Relaxed structures from a DFT study of the reaction BH2* → BH* + H* (decomposition of an adsorbed fragment; the group's H moves to a surface Ge atom that is three or more bonds from its site, and its B atom bonds to a surface Ge atom that is bonded to its site) at the two atoms of one dimer (Ge-BH2 and Ge-H) on otherwise clean Si(001)-2×1, with its top layer of Ge

They can include metastable forms and reference structures, such as a clean host or a free molecule. Learned potentials proposed many of the starting structures, and made any amorphous part.

A slab (BGe16H35Si96), relaxed in r2SCAN+rVV10 with the first 64 atoms held:
148
Lattice="15.3748 0 0 0 15.3748 0 0 0 25" pbc="T T F"
H 1.922 0.789 6
H 5.766 0.789 6
H 9.609 0.789 6
H 13.453 0.789 6
H 1.922 3.055 6
H 5.766 3.055 6
H 9.609 3.055 6
H 13.453 3.055 6
H 1.922 4.633 6
H 5.766 4.633 6
H 9.609 4.633 6
H 13.453 4.633 6
H 1.922 6.899 6
H 5.766 6.899 6
H 9.609 6.899 6
H 13.453 6.899 6
H 1.922 8.476 6
H 5.766 8.476 6
H 9.609 8.476 6
H 13.453 8.476 6
H 1.922 10.742 6
H 5.766 10.742 6
H 9.609 10.742 6
H 13.453 10.742 6
H 1.922 12.32 6
H 5.766 12.32 6
H 9.609 12.32 6
H 13.453 12.32 6
H 1.922 14.586 6
H 5.766 14.586 6
H 9.609 14.586 6
H 13.453 14.586 6
Si 1.922 1.922 6.968
Si 5.766 1.922 6.968
Si 9.609 1.922 6.968
Si 13.453 1.922 6.968
Si 1.922 5.766 6.968
Si 5.766 5.766 6.968
Si 9.609 5.766 6.968
Si 13.453 5.766 6.968
Si 1.922 9.609 6.968
Si 5.766 9.609 6.968
Si 9.609 9.609 6.968
Si 13.453 9.609 6.968
Si 1.922 13.453 6.968
Si 5.766 13.453 6.968
Si 9.609 13.453 6.968
Si 13.453 13.453 6.968
Si 0 1.922 8.327
Si 3.844 1.922 8.327
Si 7.687 1.922 8.327
Si 11.531 1.922 8.327
Si 0 5.766 8.327
Si 3.844 5.766 8.327
Si 7.687 5.766 8.327
Si 11.531 5.766 8.327
Si 0 9.609 8.327
Si 3.844 9.609 8.327
Si 7.687 9.609 8.327
Si 11.531 9.609 8.327
Si 0 13.453 8.327
Si 3.844 13.453 8.327
Si 7.687 13.453 8.327
Si 11.531 13.453 8.327
Si 7.674 0 9.69
Si 15.353 0 9.689
Si 3.87 3.848 9.698
Si 7.641 3.846 9.694
Si 11.531 3.848 9.695
Si 15.326 3.842 9.683
Si 3.88 7.678 9.67
Si 7.673 7.686 9.675
Si 11.584 7.682 9.676
Si 15.363 7.685 9.681
Si 3.847 11.539 9.671
Si 7.648 11.532 9.68
Si 11.557 11.539 9.673
Si 15.33 11.535 9.68
Si 3.898 15.371 9.693
Si 11.563 15.369 9.701
Si 9.635 7.682 10.946
Si 1.941 0 10.964
Si 1.901 3.843 10.965
Si 9.576 3.864 11.001
Si 1.943 7.684 10.964
Si 1.9 11.533 10.965
Si 9.606 11.547 10.95
Si 9.61 15.361 11.001
Si 13.428 3.835 11.114
Si 5.772 7.66 11.084
Si 13.48 7.682 11.108
Si 5.733 11.549 11.082
Si 13.44 11.544 11.11
Si 5.8 15.368 11.138
Si 13.466 15.37 11.131
Si 5.759 3.855 11.15
Si 9.704 9.613 12.233
Si 1.92 1.921 12.301
Si 9.601 1.926 12.322
Si 1.918 5.764 12.303
Si 9.551 5.801 12.332
Si 1.942 9.608 12.297
Si 9.607 13.43 12.341
Si 1.916 13.454 12.302
Si 5.719 9.607 12.404
Si 5.77 1.919 12.533
Si 13.445 1.922 12.524
Si 13.465 5.759 12.502
Si 13.504 9.611 12.481
Si 5.763 13.43 12.537
Si 13.431 13.452 12.535
Si 5.785 5.788 12.558
Si 7.778 9.609 13.493
Si 11.451 5.797 13.748
Si 11.505 9.614 13.716
Si 3.767 1.794 13.797
Si 11.452 1.783 13.818
Si 0.071 2.045 13.793
Si 7.763 2.036 13.822
Si 0.072 5.631 13.8
Si 3.767 5.9 13.794
Si 3.794 9.478 13.785
Si 0.097 9.734 13.785
Si 0.065 13.316 13.795
Si 11.425 13.529 13.815
Si 3.762 13.583 13.796
Si 7.772 5.78 13.892
Si 7.745 13.293 13.863
Ge 2.909 3.847 14.607
Ge 10.538 3.803 14.641
Ge 0.943 7.682 14.602
Ge 2.919 11.525 14.598
Ge 0.929 15.367 14.604
Ge 8.656 15.362 14.671
Ge 10.87 7.73 15.014
Ge 10.94 11.521 15.002
Ge 8.391 7.796 15.152
Ge 8.463 11.377 15.191
Ge 3.312 0 15.41
Ge 0.525 3.836 15.409
Ge 8.17 3.872 15.421
Ge 3.327 7.692 15.406
Ge 0.536 11.522 15.406
Ge 11.043 15.348 15.411
B 7.511 9.599 15.564
H 6.33 9.618 15.755
H 11.503 7.724 16.414
H 11.512 11.466 16.427

A slab (BGe16H35Si96), relaxed in r2SCAN+rVV10 with the first 64 atoms held:
148
Lattice="15.3748 0 0 0 15.3748 0 0 0 25" pbc="T T F"
H 1.922 0.789 6
H 5.766 0.789 6
H 9.609 0.789 6
H 13.453 0.789 6
H 1.922 3.055 6
H 5.766 3.055 6
H 9.609 3.055 6
H 13.453 3.055 6
H 1.922 4.633 6
H 5.766 4.633 6
H 9.609 4.633 6
H 13.453 4.633 6
H 1.922 6.899 6
H 5.766 6.899 6
H 9.609 6.899 6
H 13.453 6.899 6
H 1.922 8.476 6
H 5.766 8.476 6
H 9.609 8.476 6
H 13.453 8.476 6
H 1.922 10.742 6
H 5.766 10.742 6
H 9.609 10.742 6
H 13.453 10.742 6
H 1.922 12.32 6
H 5.766 12.32 6
H 9.609 12.32 6
H 13.453 12.32 6
H 1.922 14.586 6
H 5.766 14.586 6
H 9.609 14.586 6
H 13.453 14.586 6
Si 1.922 1.922 6.968
Si 5.766 1.922 6.968
Si 9.609 1.922 6.968
Si 13.453 1.922 6.968
Si 1.922 5.766 6.968
Si 5.766 5.766 6.968
Si 9.609 5.766 6.968
Si 13.453 5.766 6.968
Si 1.922 9.609 6.968
Si 5.766 9.609 6.968
Si 9.609 9.609 6.968
Si 13.453 9.609 6.968
Si 1.922 13.453 6.968
Si 5.766 13.453 6.968
Si 9.609 13.453 6.968
Si 13.453 13.453 6.968
Si 0 1.922 8.327
Si 3.844 1.922 8.327
Si 7.687 1.922 8.327
Si 11.531 1.922 8.327
Si 0 5.766 8.327
Si 3.844 5.766 8.327
Si 7.687 5.766 8.327
Si 11.531 5.766 8.327
Si 0 9.609 8.327
Si 3.844 9.609 8.327
Si 7.687 9.609 8.327
Si 11.531 9.609 8.327
Si 0 13.453 8.327
Si 3.844 13.453 8.327
Si 7.687 13.453 8.327
Si 11.531 13.453 8.327
Si 3.882 0.001 9.681
Si 7.668 0.002 9.683
Si 15.348 0 9.687
Si 3.854 3.844 9.685
Si 7.635 3.844 9.686
Si 11.532 3.845 9.688
Si 15.321 3.842 9.681
Si 3.899 7.691 9.687
Si 7.674 7.689 9.681
Si 11.59 7.681 9.675
Si 15.364 7.689 9.689
Si 3.866 11.527 9.688
Si 7.65 11.529 9.686
Si 11.567 11.539 9.67
Si 15.33 11.53 9.688
Si 11.565 15.372 9.693
Si 9.641 7.684 10.94
Si 9.618 11.545 10.94
Si 1.933 -0.001 10.963
Si 1.893 3.843 10.964
Si 9.575 3.856 10.982
Si 1.95 7.689 10.968
Si 1.907 11.527 10.968
Si 9.611 15.368 10.981
Si 5.779 0.006 11.108
Si 5.738 3.844 11.12
Si 13.424 3.834 11.111
Si 5.793 7.697 11.126
Si 13.474 7.691 11.123
Si 5.755 11.513 11.125
Si 13.436 11.536 11.125
Si 13.462 15.371 11.127
Si 9.729 9.617 12.221
Si 1.91 1.92 12.3
Si 9.595 1.925 12.313
Si 1.911 5.765 12.301
Si 9.555 5.79 12.303
Si 1.952 9.608 12.311
Si 9.614 13.439 12.308
Si 1.904 13.453 12.299
Si 5.753 1.919 12.515
Si 13.437 1.921 12.524
Si 5.746 5.77 12.51
Si 13.46 5.756 12.498
Si 13.466 9.611 12.525
Si 5.72 13.452 12.489
Si 13.424 13.455 12.53
Si 5.807 9.607 12.556
Si 7.932 9.609 13.644
Si 11.444 5.78 13.74
Si 7.707 13.357 13.75
Si 3.758 1.788 13.792
Si 11.442 1.778 13.816
Si 0.062 2.048 13.794
Si 7.743 2.046 13.801
Si 0.067 5.633 13.797
Si 7.729 5.712 13.789
Si 3.758 5.893 13.791
Si 3.798 9.474 13.824
Si 11.459 9.607 13.787
Si 0.093 9.738 13.792
Si 0.056 13.32 13.792
Si 11.416 13.542 13.804
Si 3.747 13.582 13.79
Ge 8.633 0.003 14.634
Ge 2.901 3.841 14.602
Ge 10.516 3.793 14.623
Ge 0.936 7.684 14.608
Ge 2.911 11.525 14.612
Ge 0.923 15.37 14.602
Ge 10.805 7.664 15.04
Ge 10.886 11.573 15.026
Ge 8.278 7.616 15.189
Ge 8.365 11.583 15.26
Ge 3.306 -0.001 15.409
Ge 0.519 3.839 15.408
Ge 8.138 3.878 15.394
Ge 3.318 7.673 15.42
Ge 0.527 11.531 15.408
Ge 11.015 15.347 15.411
B 8.242 9.589 15.715
H 9.294 9.605 16.282
H 11.419 7.658 16.449
H 11.463 11.535 16.452
